Relaxed structures: P3121 BeF2(10-10) on Fm-3m HfO2(110)

3 cells of BeF2(10-10) on 4 of HfO2(110), with [0001] along [001]; the film is strained by +3.0% and −1.1% in the plane and −0.3% along its normal. The learned potential PET-MAD placed the film on the substrate, for up to three pairs of terminations. DFT then relaxed up to 6 Å on each side of the interface, with the rest of the substrate held and the rest of the film rigid, and the same atoms of each slab alone.

The interface (45 Be, 90 F, 44 Hf and 88 O atoms), relaxed in r2SCAN+rVV10:
267
Lattice="0 5.0379 0 -14.2494 0 0 0 0 51.84" pbc="T T F"
O -12.468 1.212 6.758
O -8.905 1.212 6.758
O -5.343 1.212 6.758
O -1.781 1.212 6.758
O -12.468 3.824 6.755
O -8.905 3.824 6.755
O -5.343 3.824 6.755
O -1.781 3.824 6.755
Hf -10.686 5.034 7.013
Hf -7.124 5.034 7.013
Hf -3.561 5.034 7.013
Hf 0.001 5.034 7.013
Hf -12.466 2.517 8.41
Hf -8.904 2.517 8.41
Hf -5.342 2.517 8.41
Hf -1.779 2.517 8.41
O -10.686 1.262 8.582
O -7.124 1.262 8.582
O -3.561 1.262 8.582
O 0.001 1.262 8.582
O -14.248 3.763 8.581
O -10.685 3.763 8.581
O -7.123 3.763 8.581
O -3.56 3.763 8.581
Hf -10.688 0 10.434
Hf -7.125 0 10.434
Hf -3.563 0 10.434
Hf -0.001 0 10.434
O -12.467 1.262 10.362
O -8.905 1.262 10.362
O -5.343 1.262 10.362
O -1.78 1.262 10.362
O -12.468 3.783 10.362
O -8.905 3.783 10.362
O -5.343 3.783 10.362
O -1.781 3.783 10.362
O -10.687 1.26 12.148
O -7.125 1.26 12.148
O -3.562 1.26 12.148
O 0 1.26 12.148
Hf -12.468 2.519 12.148
Hf -8.906 2.519 12.148
Hf -5.343 2.519 12.148
Hf -1.781 2.519 12.148
O -10.687 3.779 12.148
O -7.125 3.779 12.148
O -3.562 3.779 12.148
O 0 3.779 12.148
Hf -10.687 0 13.929
Hf -7.125 0 13.929
Hf -3.562 0 13.929
Hf 0 0 13.929
O -12.468 1.26 13.929
O -8.906 1.26 13.929
O -5.343 1.26 13.929
O -1.781 1.26 13.929
O -12.468 3.779 13.929
O -8.906 3.779 13.929
O -5.343 3.779 13.929
O -1.781 3.779 13.929
O -10.687 1.26 15.71
O -7.125 1.26 15.71
O -3.562 1.26 15.71
O 0 1.26 15.71
Hf -12.468 2.519 15.71
Hf -8.906 2.519 15.71
Hf -5.343 2.519 15.71
Hf -1.781 2.519 15.71
O -10.687 3.779 15.71
O -7.125 3.779 15.71
O -3.562 3.779 15.71
O 0 3.779 15.71
Hf -10.687 0 17.491
Hf -7.125 0 17.491
Hf -3.562 0 17.491
Hf 0 0 17.491
O -12.468 1.26 17.491
O -8.906 1.26 17.491
O -5.343 1.26 17.491
O -1.781 1.26 17.491
O -12.468 3.779 17.491
O -8.906 3.779 17.491
O -5.343 3.779 17.491
O -1.781 3.779 17.491
O -10.687 1.26 19.272
O -7.125 1.26 19.272
O -3.562 1.26 19.272
O 0 1.26 19.272
Hf -12.468 2.519 19.272
Hf -8.906 2.519 19.272
Hf -5.343 2.519 19.272
Hf -1.781 2.519 19.272
O -10.687 3.779 19.272
O -7.125 3.779 19.272
O -3.562 3.779 19.272
O 0 3.779 19.272
O -8.914 1.048 20.977
O -5.308 3.564 21.047
Hf -14.235 5 21.044
Hf -10.683 5.023 20.995
Hf -7.137 5.016 20.979
Hf -3.56 4.993 21.029
O -12.464 1.033 21.056
O -5.34 1.049 21.074
O -1.767 1.022 21.072
O -12.531 3.542 21.107
O -8.934 3.587 21.076
O -1.75 3.535 21.154
O -7.182 1.434 22.769
O -3.546 1.419 22.832
O -10.635 1.523 22.818
O -7.077 3.949 22.756
O -10.769 4.035 22.846
O -14.203 1.502 22.879
Hf -5.37 2.498 22.92
O -3.621 3.918 22.88
Hf -1.809 2.489 23.038
Hf -12.412 2.618 23.034
Hf -8.883 2.626 22.956
O -14.218 3.971 23.045
Hf -7.184 0.081 24.397
Hf -3.574 0.016 24.505
Hf -10.523 0.172 24.479
O -1.744 0.913 24.519
O -5.359 1.052 24.476
O -8.872 3.865 24.524
Hf -14.061 0.167 24.568
O -12.373 1.198 24.624
O -8.832 1.297 24.665
O -5.623 3.591 24.695
O -2.194 3.431 24.935
O -12.267 3.713 24.927
Be -5.517 3.64 26.221
Be -11.583 3.443 26.373
Be -1.541 3.401 26.369
F -0.345 4.465 26.39
F -10.499 4.621 26.445
F -4.344 4.621 26.463
F -6.914 4.499 26.743
F -0.798 2.083 26.807
F -10.698 2.171 26.763
F -5.454 2.299 26.93
F -2.365 3.865 27.626
F -12.377 3.78 27.659
F -8.46 1.198 27.785
F -13.062 1.131 27.998
Be -9.95 1.662 28.056
Be -7.386 0.15 28.188
F -3.501 1.164 28.162
Be -0.23 1.7 28.207
Be -4.945 1.718 28.263
Be -2.52 0.023 28.61
Be -12.183 5.027 28.569
F -10.746 0.523 28.741
F -6.031 0.703 28.718
F -1.136 0.641 28.864
F -9.885 2.783 29.14
F -0.197 2.923 29.146
F -4.945 2.944 29.196
F -7.974 4.317 29.341
F -3.08 4.525 29.94
F -12.671 4.591 29.954
Be -8.898 3.34 30.191
Be -13.565 3.392 30.317
Be -4.034 3.393 30.341
F -12.666 2.221 30.771
F -7.951 2.232 30.762
F -3.176 2.195 30.778
F -9.712 3.898 31.444
F -4.963 3.898 31.444
F -0.213 3.898 31.444
F -10.685 1.141 31.912
F -5.936 1.141 31.912
F -1.186 1.141 31.912
Be -12.115 1.698 32.111
Be -7.365 1.698 32.111
Be -2.616 1.698 32.111
Be -9.742 0.036 32.456
Be -4.992 0.036 32.456
Be -0.242 0.036 32.456
F -13.061 0.593 32.651
F -8.311 0.593 32.651
F -3.562 0.593 32.651
F -12.085 2.872 33.125
F -7.335 2.872 33.125
F -2.586 2.872 33.125
F -10.288 4.549 33.8
F -5.538 4.549 33.8
F -0.788 4.549 33.8
Be -11.193 3.386 34.275
Be -6.443 3.386 34.275
Be -1.694 3.386 34.275
F -10.282 2.227 34.748
F -5.532 2.227 34.748
F -0.783 2.227 34.748
F -12.087 3.898 35.425
F -7.337 3.898 35.425
F -2.588 3.898 35.425
F -13.06 1.141 35.894
F -8.31 1.141 35.894
F -3.561 1.141 35.894
Be -9.74 1.698 36.092
Be -4.991 1.698 36.092
Be -0.241 1.698 36.092
Be -12.117 0.036 36.437
Be -7.367 0.036 36.437
Be -2.617 0.036 36.437
F -10.686 0.593 36.633
F -5.937 0.593 36.633
F -1.187 0.593 36.633
F -9.71 2.872 37.106
F -4.96 2.872 37.106
F -0.211 2.872 37.106
F -12.663 4.549 37.781
F -7.913 4.549 37.781
F -3.163 4.549 37.781
Be -13.568 3.386 38.256
Be -8.818 3.386 38.256
Be -4.069 3.386 38.256
F -12.657 2.227 38.73
F -7.907 2.227 38.73
F -3.158 2.227 38.73
F -9.712 3.898 39.407
F -4.963 3.898 39.407
F -0.213 3.898 39.407
F -10.685 1.141 39.875
F -5.936 1.141 39.875
F -1.186 1.141 39.875
Be -12.114 1.714 40.077
Be -7.364 1.714 40.077
Be -2.614 1.714 40.077
Be -9.739 0.032 40.419
Be -4.99 0.032 40.419
Be -0.24 0.032 40.419
F -13.068 0.618 40.633
F -8.318 0.618 40.633
F -3.568 0.618 40.633
F -12.101 2.901 41.079
F -7.351 2.901 41.079
F -2.601 2.901 41.079
F -10.251 4.497 41.757
F -5.501 4.497 41.757
F -0.751 4.497 41.757
Be -11.211 3.396 42.248
Be -6.461 3.396 42.248
Be -1.711 3.396 42.248
F -10.506 2.173 42.825
F -5.757 2.173 42.825
F -1.007 2.173 42.825
F -12.128 4.045 43.342
F -7.378 4.045 43.342
F -2.628 4.045 43.342
Be -12.475 0.162 44.211
Be -7.725 0.162 44.211
Be -2.975 0.162 44.211
F -13.862 0.624 44.201
F -9.112 0.624 44.201
F -4.362 0.624 44.201
Be -10.144 1.822 44.338
Be -5.395 1.822 44.338
Be -0.645 1.822 44.338
F -11.457 1.026 44.843
F -6.707 1.026 44.843
F -1.957 1.026 44.843
F -9.698 2.969 45.084
F -4.949 2.969 45.084
F -0.199 2.969 45.084

The strained slab of P3121 BeF2(10-10) alone (45 Be and 90 F atoms), relaxed in r2SCAN+rVV10:
135
Lattice="0 5.0379 0 -14.2494 0 0 0 0 33.6" pbc="T T F"
F -5.57 4.726 7.208
F -0.898 4.717 7.158
F -10.132 4.731 7.336
Be -1.44 3.688 7.936
Be -10.828 3.711 7.998
Be -6.153 3.698 7.957
F -10.311 2.32 8.233
F -5.543 2.347 8.22
F -0.792 2.358 8.216
F -12.071 3.974 8.84
F -7.343 3.931 8.882
F -2.621 3.912 8.875
F -13.115 1.172 9.368
F -8.364 1.155 9.389
F -3.617 1.151 9.364
Be -5.031 1.725 9.535
Be -0.29 1.724 9.53
Be -9.781 1.716 9.55
Be -12.171 0.083 9.893
Be -7.417 0.067 9.905
Be -2.679 0.058 9.889
F -1.241 0.614 10.045
F -10.747 0.646 10.116
F -5.987 0.634 10.079
F -9.731 2.899 10.577
F -4.984 2.884 10.584
F -0.262 2.865 10.597
F -12.708 4.536 11.217
F -3.188 4.551 11.242
F -7.926 4.548 11.254
Be -13.597 3.377 11.73
Be -8.832 3.388 11.735
Be -4.085 3.386 11.734
F -12.677 2.228 12.217
F -7.928 2.226 12.218
F -3.173 2.231 12.218
F -9.718 3.897 12.893
F -4.969 3.897 12.893
F -0.219 3.897 12.893
F -10.691 1.14 13.361
F -5.942 1.14 13.361
F -1.192 1.14 13.361
Be -12.121 1.697 13.56
Be -7.372 1.697 13.56
Be -2.622 1.697 13.56
Be -9.748 0.035 13.905
Be -4.998 0.035 13.905
Be -0.248 0.035 13.905
F -13.067 0.592 14.101
F -8.318 0.592 14.101
F -3.568 0.592 14.101
F -12.091 2.87 14.574
F -7.342 2.87 14.574
F -2.592 2.87 14.574
F -10.294 4.548 15.249
F -5.544 4.548 15.249
F -0.794 4.548 15.249
Be -11.199 3.385 15.724
Be -6.449 3.385 15.724
Be -1.7 3.385 15.724
F -10.288 2.226 16.198
F -5.538 2.226 16.198
F -0.789 2.226 16.198
F -12.093 3.897 16.875
F -7.343 3.897 16.875
F -2.594 3.897 16.875
F -13.066 1.14 17.343
F -8.316 1.14 17.343
F -3.567 1.14 17.343
Be -9.746 1.697 17.541
Be -4.997 1.697 17.541
Be -0.247 1.697 17.541
Be -12.123 0.035 17.887
Be -7.373 0.035 17.887
Be -2.623 0.035 17.887
F -10.692 0.592 18.082
F -5.943 0.592 18.082
F -1.193 0.592 18.082
F -9.716 2.87 18.555
F -4.967 2.87 18.555
F -0.217 2.87 18.555
F -12.669 4.548 19.23
F -7.919 4.548 19.23
F -3.169 4.548 19.23
Be -13.574 3.385 19.705
Be -8.824 3.385 19.705
Be -4.075 3.385 19.705
F -12.663 2.226 20.179
F -7.913 2.226 20.179
F -3.164 2.226 20.179
F -9.718 3.897 20.856
F -4.969 3.897 20.856
F -0.219 3.897 20.856
F -10.691 1.14 21.324
F -5.942 1.14 21.324
F -1.192 1.14 21.324
Be -12.12 1.713 21.527
Be -7.37 1.713 21.527
Be -2.62 1.713 21.527
Be -9.746 0.031 21.868
Be -4.996 0.031 21.868
Be -0.246 0.031 21.868
F -13.074 0.616 22.082
F -8.324 0.616 22.082
F -3.574 0.616 22.082
F -12.107 2.9 22.528
F -7.357 2.9 22.528
F -2.607 2.9 22.528
F -10.257 4.495 23.206
F -5.508 4.495 23.206
F -0.758 4.495 23.206
Be -11.217 3.395 23.697
Be -6.467 3.395 23.697
Be -1.718 3.395 23.697
F -10.512 2.172 24.274
F -5.763 2.172 24.274
F -1.013 2.172 24.274
F -12.134 4.044 24.791
F -7.384 4.044 24.791
F -2.634 4.044 24.791
Be -12.481 0.161 25.66
Be -7.731 0.161 25.66
Be -2.981 0.161 25.66
F -13.868 0.623 25.651
F -9.118 0.623 25.651
F -4.368 0.623 25.651
Be -10.15 1.821 25.787
Be -5.401 1.821 25.787
Be -0.651 1.821 25.787
F -11.463 1.025 26.292
F -6.713 1.025 26.292
F -1.963 1.025 26.292
F -9.704 2.968 26.533
F -4.955 2.968 26.533
F -0.205 2.968 26.533

The interface (45 Be, 90 F, 44 Hf and 88 O atoms), relaxed in r2SCAN+rVV10:
267
Lattice="0 5.0379 0 -14.2494 0 0 0 0 53.76" pbc="T T F"
O -12.468 1.212 7.39
O -8.905 1.212 7.39
O -5.343 1.212 7.39
O -1.781 1.212 7.39
O -12.468 3.824 7.387
O -8.905 3.824 7.387
O -5.343 3.824 7.387
O -1.781 3.824 7.387
Hf -10.686 5.034 7.645
Hf -7.124 5.034 7.645
Hf -3.561 5.034 7.645
Hf 0.001 5.034 7.645
Hf -12.466 2.517 9.042
Hf -8.904 2.517 9.042
Hf -5.342 2.517 9.042
Hf -1.779 2.517 9.042
O -10.686 1.262 9.214
O -7.124 1.262 9.214
O -3.561 1.262 9.214
O 0.001 1.262 9.214
O -14.248 3.763 9.213
O -10.685 3.763 9.213
O -7.123 3.763 9.213
O -3.56 3.763 9.213
O -12.467 1.262 10.995
O -8.905 1.262 10.995
O -5.343 1.262 10.995
O -1.78 1.262 10.995
O -12.468 3.783 10.994
O -8.905 3.783 10.994
O -5.343 3.783 10.994
O -1.781 3.783 10.994
Hf -10.688 0 11.066
Hf -7.125 0 11.066
Hf -3.563 0 11.066
Hf -0.001 0 11.066
O -10.687 1.26 12.78
O -7.125 1.26 12.78
O -3.562 1.26 12.78
O 0 1.26 12.78
Hf -12.468 2.519 12.78
Hf -8.906 2.519 12.78
Hf -5.343 2.519 12.78
Hf -1.781 2.519 12.78
O -10.687 3.779 12.78
O -7.125 3.779 12.78
O -3.562 3.779 12.78
O 0 3.779 12.78
Hf -10.687 0 14.561
Hf -7.125 0 14.561
Hf -3.562 0 14.561
Hf 0 0 14.561
O -12.468 1.26 14.561
O -8.906 1.26 14.561
O -5.343 1.26 14.561
O -1.781 1.26 14.561
O -12.468 3.779 14.561
O -8.906 3.779 14.561
O -5.343 3.779 14.561
O -1.781 3.779 14.561
O -10.687 1.26 16.342
O -7.125 1.26 16.342
O -3.562 1.26 16.342
O 0 1.26 16.342
Hf -12.468 2.519 16.342
Hf -8.906 2.519 16.342
Hf -5.343 2.519 16.342
Hf -1.781 2.519 16.342
O -10.687 3.779 16.342
O -7.125 3.779 16.342
O -3.562 3.779 16.342
O 0 3.779 16.342
Hf -10.687 0 18.123
Hf -7.125 0 18.123
Hf -3.562 0 18.123
Hf 0 0 18.123
O -12.468 1.26 18.123
O -8.906 1.26 18.123
O -5.343 1.26 18.123
O -1.781 1.26 18.123
O -12.468 3.779 18.123
O -8.906 3.779 18.123
O -5.343 3.779 18.123
O -1.781 3.779 18.123
O -10.687 1.26 19.905
O -7.125 1.26 19.905
O -3.562 1.26 19.905
O 0 1.26 19.905
Hf -12.468 2.519 19.905
Hf -8.906 2.519 19.905
Hf -5.343 2.519 19.905
Hf -1.781 2.519 19.905
O -10.687 3.779 19.905
O -7.125 3.779 19.905
O -3.562 3.779 19.905
O 0 3.779 19.905
O -12.448 0.944 21.506
O -5.381 0.994 21.55
Hf -10.649 5.036 21.611
Hf -3.632 5.023 21.641
O -8.888 1.076 21.671
O -1.742 1.144 21.696
O -8.884 3.602 21.702
O -1.865 3.67 21.723
Hf -14.184 4.99 21.675
Hf -7.14 5.023 21.67
O -12.613 3.486 21.773
O -5.148 3.501 21.873
O -3.565 1.247 23.405
O -14.116 1.327 23.433
O -10.746 1.476 23.367
Hf -1.753 2.393 23.369
O -10.729 3.965 23.406
O -7.105 1.442 23.494
O -7.064 3.938 23.502
Hf -8.902 2.643 23.626
Hf -12.491 2.663 23.736
O -0.168 3.866 23.666
Hf -5.373 2.559 23.898
O -3.47 3.669 24.033
Hf -10.692 0.182 24.975
Hf -7.237 0.092 25.163
O -5.259 0.942 25.206
O -8.971 1.297 25.166
O -1.678 1.403 25.174
O -9.02 3.89 25.235
Hf -14.149 0.125 25.262
Hf -3.279 0.183 25.267
O -12.393 3.936 25.31
O -12.379 1.362 25.35
O -6.032 3.472 25.785
O -1.566 4.13 26.051
F -7.711 0.387 27.205
F -13.578 0.183 27.325
F -3.656 0.19 27.267
Be -6.137 3.184 27.358
Be -1.584 3.377 27.416
F -9.941 1.894 27.507
F -0.329 2.423 27.532
F -5.287 1.986 27.826
F -2.834 2.467 27.81
F -7.616 2.758 27.902
Be -8.424 1.483 27.978
Be -10.981 2.825 27.997
Be -13.629 1.442 28.189
Be -3.913 1.429 28.177
F -12.25 2.201 28.365
F -5.775 4.318 28.443
F -10.617 4.207 28.454
F -1.468 4.318 28.689
F -8.829 0.828 29.369
F -4.039 0.798 29.585
F -14.013 0.944 29.585
Be -9.808 4.745 29.77
Be -5.093 4.687 29.772
Be -0.592 4.689 29.871
F -4.357 3.434 30.29
F -9.099 3.486 30.281
F -13.859 3.553 30.272
F -10.828 0.211 30.817
F -6.098 0.143 30.874
F -1.468 0.032 31.067
F -11.892 2.398 31.403
F -7.123 2.375 31.419
F -2.371 2.381 31.415
Be -8.534 2.942 31.631
Be -3.799 2.934 31.629
Be -13.335 2.964 31.601
Be -10.936 1.307 31.949
Be -6.153 1.27 31.945
Be -1.443 1.282 31.97
F -4.746 1.846 32.201
F -9.51 1.864 32.165
F -0.014 1.86 32.151
F -13.269 4.121 32.627
F -8.519 4.121 32.627
F -3.769 4.121 32.627
F -11.471 0.761 33.302
F -6.722 0.761 33.302
F -1.972 0.761 33.302
Be -12.377 4.636 33.777
Be -7.627 4.636 33.777
Be -2.877 4.636 33.777
F -11.466 3.477 34.251
F -6.716 3.477 34.251
F -1.966 3.477 34.251
F -13.271 0.11 34.928
F -8.521 0.11 34.928
F -3.771 0.11 34.928
F -14.244 2.391 35.396
F -9.494 2.391 35.396
F -4.744 2.391 35.396
Be -10.924 2.948 35.594
Be -6.174 2.948 35.594
Be -1.424 2.948 35.594
Be -13.3 1.286 35.94
Be -8.55 1.286 35.94
Be -3.801 1.286 35.94
F -11.87 1.843 36.135
F -7.12 1.843 36.135
F -2.37 1.843 36.135
F -10.894 4.121 36.608
F -6.144 4.121 36.608
F -1.394 4.121 36.608
F -13.846 0.761 37.283
F -9.097 0.761 37.283
F -4.347 0.761 37.283
Be -10.002 4.636 37.759
Be -5.252 4.636 37.759
Be -0.502 4.636 37.759
F -13.841 3.477 38.232
F -9.091 3.477 38.232
F -4.341 3.477 38.232
F -10.896 0.11 38.909
F -6.146 0.11 38.909
F -1.396 0.11 38.909
F -11.869 2.391 39.377
F -7.119 2.391 39.377
F -2.369 2.391 39.377
Be -13.299 2.948 39.576
Be -8.549 2.948 39.576
Be -3.799 2.948 39.576
Be -10.925 1.286 39.921
Be -6.176 1.286 39.921
Be -1.426 1.286 39.921
F -14.245 1.843 40.117
F -9.495 1.843 40.117
F -4.745 1.843 40.117
F -13.269 4.121 40.59
F -8.519 4.121 40.59
F -3.769 4.121 40.59
F -11.469 0.755 41.269
F -6.719 0.755 41.269
F -1.97 0.755 41.269
Be -12.383 4.637 41.743
Be -7.633 4.637 41.743
Be -2.883 4.637 41.743
F -11.49 3.474 42.248
F -6.74 3.474 42.248
F -1.99 3.474 42.248
F -13.287 0.109 42.888
F -8.538 0.109 42.888
F -3.788 0.109 42.888
F -9.554 2.343 43.417
F -4.805 2.343 43.417
F -0.055 2.343 43.417
Be -10.979 2.917 43.59
Be -6.229 2.917 43.59
Be -1.479 2.917 43.59
Be -13.334 1.257 43.939
Be -8.584 1.257 43.939
Be -3.834 1.257 43.939
F -11.928 1.839 44.127
F -7.178 1.839 44.127
F -2.428 1.839 44.127
F -10.899 4.093 44.614
F -6.149 4.093 44.614
F -1.399 4.093 44.614
F -13.814 0.621 45.266
F -9.064 0.621 45.266
F -4.314 0.621 45.266
Be -9.71 4.328 45.537
Be -4.96 4.328 45.537
Be -0.21 4.328 45.537
F -13.935 3.311 46.35
F -9.185 3.311 46.35
F -4.436 3.311 46.35

The strained slab of P3121 BeF2(10-10) alone (45 Be and 90 F atoms), relaxed in r2SCAN+rVV10:
135
Lattice="0 5.0379 0 -14.2494 0 0 0 0 33.6" pbc="T T F"
F -4.734 0.432 6.963
F -13.558 4.923 7.24
F -5.715 2.777 7.373
F -0.787 2.017 7.521
F -7.905 4.772 7.455
F -10.131 1.5 7.55
Be -4.737 1.591 7.813
Be -13.809 1.088 7.982
F -3.287 2.355 7.975
Be -6.939 3.499 7.965
Be -8.653 0.949 8.099
F -12.549 2.086 8.097
Be -11.135 2.455 8.121
Be -1.899 2.787 8.119
F -7.935 2.293 8.166
F -10.782 3.719 8.864
F -1.57 3.912 9.05
F -6.483 4.023 9.323
F -4.99 1.072 9.353
F -9.109 0.513 9.527
F -14.187 0.799 9.503
Be -10.03 4.455 10.082
Be -0.616 4.601 10.097
Be -5.386 4.796 10.068
F -4.229 3.81 10.502
F -13.826 3.56 10.575
F -9.197 3.334 10.669
F -10.93 0.096 11.162
F -1.465 0.06 11.295
F -6.112 0.103 11.391
F -11.91 2.352 11.711
F -7.186 2.357 11.749
F -2.43 2.376 11.652
Be -3.822 3.082 11.814
Be -13.331 2.971 11.914
Be -8.583 2.901 12.008
Be -10.952 1.247 12.254
Be -6.181 1.323 12.293
Be -1.491 1.288 12.252
F -4.795 1.989 12.34
F -0.061 1.877 12.407
F -9.536 1.794 12.536
F -13.271 4.127 12.955
F -8.521 4.127 12.955
F -3.771 4.127 12.955
F -11.473 0.766 13.63
F -6.723 0.766 13.63
F -1.974 0.766 13.63
Be -12.379 4.642 14.105
Be -7.629 4.642 14.105
Be -2.879 4.642 14.105
F -11.468 3.483 14.578
F -6.718 3.483 14.578
F -1.968 3.483 14.578
F -13.273 0.116 15.255
F -8.523 0.116 15.255
F -3.773 0.116 15.255
F -14.246 2.397 15.724
F -9.496 2.397 15.724
F -4.746 2.397 15.724
Be -10.926 2.953 15.922
Be -6.176 2.953 15.922
Be -1.426 2.953 15.922
Be -13.302 1.291 16.267
Be -8.552 1.291 16.267
Be -3.803 1.291 16.267
F -11.872 1.848 16.463
F -7.122 1.848 16.463
F -2.372 1.848 16.463
F -10.896 4.127 16.936
F -6.146 4.127 16.936
F -1.396 4.127 16.936
F -13.848 0.766 17.611
F -9.098 0.766 17.611
F -4.349 0.766 17.611
Be -10.004 4.642 18.086
Be -5.254 4.642 18.086
Be -0.504 4.642 18.086
F -13.843 3.483 18.56
F -9.093 3.483 18.56
F -4.343 3.483 18.56
F -10.898 0.116 19.237
F -6.148 0.116 19.237
F -1.398 0.116 19.237
F -11.871 2.397 19.705
F -7.121 2.397 19.705
F -2.371 2.397 19.705
Be -13.301 2.953 19.904
Be -8.551 2.953 19.904
Be -3.801 2.953 19.904
Be -10.927 1.291 20.249
Be -6.177 1.291 20.249
Be -1.428 1.291 20.249
F -14.247 1.848 20.444
F -9.497 1.848 20.444
F -4.747 1.848 20.444
F -13.271 4.127 20.918
F -8.521 4.127 20.918
F -3.771 4.127 20.918
F -11.471 0.76 21.596
F -6.721 0.76 21.596
F -1.971 0.76 21.596
Be -12.385 4.642 22.07
Be -7.635 4.642 22.07
Be -2.885 4.642 22.07
F -11.492 3.479 22.576
F -6.742 3.479 22.576
F -1.992 3.479 22.576
F -13.289 0.114 23.215
F -8.54 0.114 23.215
F -3.79 0.114 23.215
F -9.556 2.348 23.744
F -4.806 2.348 23.744
F -0.057 2.348 23.744
Be -10.981 2.922 23.918
Be -6.231 2.922 23.918
Be -1.481 2.922 23.918
Be -13.336 1.263 24.267
Be -8.586 1.263 24.267
Be -3.836 1.263 24.267
F -11.93 1.844 24.455
F -7.18 1.844 24.455
F -2.43 1.844 24.455
F -10.901 4.098 24.942
F -6.151 4.098 24.942
F -1.401 4.098 24.942
F -13.816 0.626 25.593
F -9.066 0.626 25.593
F -4.316 0.626 25.593
Be -9.711 4.334 25.865
Be -4.962 4.334 25.865
Be -0.212 4.334 25.865
F -13.937 3.317 26.677
F -9.187 3.317 26.677
F -4.437 3.317 26.677
